Relaxed crystal structures

Ge3AsTe6 (P21/m), relaxed in r2SCAN+rVV10:
{"group": "P2_1/m", "cell": {"a": 12.673, "b": 4.062, "c": 12.809, "beta": 118.83}, "sites": [["Ge", "2e", 0.0041, 0.25, 0.3409], ["Ge", "2e", 0.3544, 0.25, 0.9299], ["Ge", "2e", 0.7908, 0.25, 0.7671], ["As", "2e", 0.3751, 0.25, 0.5337], ["Te", "2e", 0.0022, 0.25, 0.131], ["Te", "2e", 0.149, 0.25, 0.689], ["Te", "2e", 0.3912, 0.25, 0.3354], ["Te", "2e", 0.5564, 0.25, 0.159], ["Te", "2e", 0.749, 0.25, 0.9707], ["Te", "2e", 0.7886, 0.25, 0.5287]]}

Ti10Ge3As3 (P-62m), relaxed in r2SCAN+rVV10:
{"group": "P-62m", "cell": {"a": 7.514, "c": 5.159}, "sites": [["Ti", "3f", 0.2548, 0, 0], ["Ti", "3g", 0.7473, 0, 0.5], ["Ti", "4h", "1/3", "2/3", 0.2495], ["Ge", "3f", 0.6144, 0, 0], ["As", "3g", 0.3872, 0, 0.5]]}

CuGeAs2 (I-42d), relaxed in r2SCAN+rVV10:
{"group": "I-42d", "cell": {"a": 5.554, "c": 10.894}, "sites": [["Cu", "4a", 0, 0, 0], ["Ge", "4b", 0, 0, 0.5], ["As", "8d", 0.2336, 0.25, 0.125]]}

Pd4PbGeAs2 (Imm2), relaxed in r2SCAN+rVV10:
{"group": "Imm2", "cell": {"a": 3.736, "b": 12.139, "c": 6.331}, "sites": [["Pd", "4d", 0, 0.1225, 0], ["Pd", "4d", 0, 0.3451, 0.1276], ["Pb", "2a", 0, 0, 0.4163], ["Ge", "2b", 0, 0.5, 0.3794], ["As", "4d", 0, 0.2867, 0.7425]]}

Pd4PbGeAs2 (Pm), relaxed in r2SCAN+rVV10:
{"group": "Pm", "cell": {"a": 5.925, "b": 3.769, "c": 6.367, "beta": 89.58}, "sites": [["Pd", "1a", 0.99, 0, 0.16], ["Pd", "1b", 0.5147, 0.5, 0.6721], ["Pd", "1b", 0.968, 0.5, 0.8021], ["Pd", "1a", 0.5138, 0, 0.2558], ["Pb", "1a", 0.1847, 0, 0.5591], ["As", "1b", 0.2899, 0.5, 0.0526], ["Ge", "1b", 0.7902, 0.5, 0.3759], ["As", "1a", 0.6834, 0, 0.8879]]}

Ti10Ge3As3 (P-62m), relaxed in LDA:
{"group": "P-62m", "cell": {"a": 7.411, "c": 5.075}, "sites": [["Ti", "3f", 0.2542, 0, 0], ["Ti", "3g", 0.7473, 0, 0.5], ["Ti", "4h", "1/3", "2/3", 0.2497], ["Ge", "3f", 0.6138, 0, 0], ["As", "3g", 0.3871, 0, 0.5]]}
